Relaxed structures: Pm-3m YPd3(100) on P63/mmc Ru(10-10)

2 cells of YPd3(100) on 3 of Ru(10-10), with [010] along [0001]; the film is strained by +4.5% and −0.8% in the plane and −1.7% along its normal. The learned potential PET-MAD placed the film on the substrate, for up to three pairs of terminations. DFT then relaxed up to 6 Å on each side of the interface, with the rest of the substrate held and the rest of the film rigid, and the same atoms of each slab alone.

The interface (18 Pd, 30 Ru and 6 Y atoms), relaxed in r2SCAN+rVV10:
54
Lattice="0 4.2669 0 -8.0975 0 0 0 0 35.84" pbc="T T F"
Ru -8.097 3.196 6.884
Ru -5.397 3.196 6.884
Ru -2.698 3.196 6.884
Ru -6.746 1.063 7.546
Ru -4.047 1.063 7.546
Ru -1.348 1.063 7.546
Ru -6.749 3.199 9.069
Ru -4.05 3.199 9.069
Ru -1.35 3.199 9.069
Ru -5.399 1.065 9.839
Ru -2.699 1.065 9.839
Ru 0 1.065 9.839
Ru -5.399 3.2 11.424
Ru -2.7 3.2 11.424
Ru -0.001 3.2 11.424
Ru -6.747 1.066 12.186
Ru -4.049 1.066 12.187
Ru -1.35 1.066 12.171
Ru -1.351 3.199 13.742
Ru -6.749 3.199 13.768
Ru -4.047 3.199 13.772
Ru -5.399 1.066 14.54
Ru -2.695 1.066 14.518
Ru -0.003 1.066 14.514
Ru -2.689 3.2 16.032
Ru -0.009 3.199 16.027
Ru -5.399 3.199 16.106
Ru -6.732 1.066 16.784
Ru -4.066 1.065 16.79
Ru -1.348 1.065 16.843
Y -7.448 3.198 18.916
Y -3.437 3.198 18.92
Pd -5.438 1.065 19.155
Pd -1.399 1.065 19.331
Pd -7.427 1.064 21.041
Pd -3.459 1.064 21.049
Pd -5.442 3.198 21.015
Pd -1.393 3.198 21.04
Pd -5.443 1.064 23.046
Pd -1.392 1.064 23.026
Y -7.46 3.198 23.036
Y -3.424 3.198 23.038
Pd -7.466 1.065 25.003
Pd -3.418 1.065 25.003
Pd -5.442 3.197 24.999
Pd -1.393 3.197 24.999
Pd -5.442 1.066 26.992
Pd -1.393 1.066 26.992
Y -7.465 3.2 27.038
Y -3.416 3.2 27.038
Pd -7.468 1.066 28.922
Pd -3.419 1.066 28.922
Pd -5.442 3.2 28.942
Pd -1.394 3.2 28.942

The strained slab of Pm-3m YPd3(100) alone (18 Pd and 6 Y atoms), relaxed in r2SCAN+rVV10:
24
Lattice="0 4.2669 0 -8.0975 0 0 0 0 23.04" pbc="T T F"
Y -7.462 3.197 6.624
Y -3.413 3.198 6.624
Pd -5.438 1.062 6.779
Pd -1.389 1.062 6.779
Pd -7.462 1.063 8.596
Pd -3.414 1.063 8.596
Pd -5.438 3.196 8.58
Pd -1.389 3.196 8.58
Pd -5.438 1.063 10.602
Pd -1.389 1.063 10.602
Y -7.462 3.196 10.606
Y -3.413 3.197 10.606
Pd -7.462 1.063 12.572
Pd -3.413 1.063 12.572
Pd -5.437 3.195 12.568
Pd -1.389 3.195 12.568
Pd -5.437 1.065 14.561
Pd -1.389 1.065 14.561
Y -7.46 3.198 14.608
Y -3.411 3.198 14.608
Pd -7.463 1.065 16.491
Pd -3.414 1.065 16.491
Pd -5.438 3.198 16.512
Pd -1.389 3.198 16.512

The interface (18 Pd, 30 Ru and 6 Y atoms), relaxed in r2SCAN+rVV10:
54
Lattice="0 4.2669 0 -8.0975 0 0 0 0 35.84" pbc="T T F"
Ru -8.097 3.196 6.936
Ru -5.397 3.196 6.936
Ru -2.698 3.196 6.936
Ru -6.746 1.063 7.598
Ru -4.047 1.063 7.598
Ru -1.348 1.063 7.598
Ru -6.749 3.199 9.122
Ru -4.05 3.199 9.122
Ru -1.35 3.199 9.122
Ru -5.399 1.065 9.891
Ru -2.699 1.065 9.891
Ru 0 1.065 9.891
Ru -5.399 3.2 11.476
Ru -2.7 3.2 11.476
Ru -0.001 3.2 11.476
Ru -6.757 1.064 12.239
Ru -4.04 1.064 12.239
Ru -1.35 1.057 12.25
Ru -6.766 3.191 13.8
Ru -4.031 3.191 13.8
Ru -1.35 3.179 13.841
Ru -5.399 1.037 14.532
Ru -8.096 1.043 14.6
Ru -2.701 1.044 14.601
Ru -5.398 3.195 16.04
Ru -2.692 3.163 16.134
Ru -0.007 3.163 16.133
Ru -6.679 1.099 16.816
Ru -4.118 1.097 16.818
Ru -1.348 0.962 16.92
Pd -1.343 2.892 18.648
Pd -5.39 2.832 18.665
Pd -7.535 0.544 19.039
Pd -3.246 0.546 19.038
Pd -5.39 0.532 20.833
Y -7.407 2.658 20.863
Y -3.373 2.659 20.862
Pd -1.342 0.523 20.989
Pd -7.386 0.528 22.867
Pd -3.394 0.529 22.867
Pd -5.39 2.667 22.855
Pd -1.342 2.663 22.879
Pd -5.389 0.533 24.858
Pd -1.34 0.533 24.858
Y -7.416 2.665 24.85
Y -3.367 2.665 24.85
Pd -7.413 0.531 26.878
Pd -3.364 0.531 26.878
Pd -5.388 2.665 26.894
Pd -1.34 2.665 26.894
Pd -5.39 0.532 28.692
Pd -1.342 0.532 28.692
Y -7.414 2.67 28.924
Y -3.365 2.67 28.924

The strained slab of Pm-3m YPd3(100) alone (18 Pd and 6 Y atoms), relaxed in r2SCAN+rVV10:
24
Lattice="0 4.2669 0 -8.0975 0 0 0 0 23.04" pbc="T T F"
Pd -7.415 0.461 6.55
Pd -3.366 0.461 6.55
Pd -5.391 2.595 6.529
Pd -1.342 2.595 6.529
Y -7.414 2.594 8.433
Y -3.365 2.594 8.433
Pd -5.389 0.461 8.48
Pd -1.341 0.461 8.48
Pd -7.413 0.46 10.47
Pd -3.364 0.46 10.47
Pd -5.39 2.593 10.473
Pd -1.341 2.593 10.473
Pd -5.387 0.46 12.445
Pd -1.338 0.46 12.445
Y -7.413 2.592 12.437
Y -3.365 2.592 12.437
Pd -7.41 0.458 14.466
Pd -3.361 0.458 14.466
Pd -5.386 2.592 14.482
Pd -1.337 2.592 14.482
Pd -5.388 0.458 16.279
Pd -1.339 0.458 16.279
Y -7.411 2.596 16.511
Y -3.363 2.596 16.511
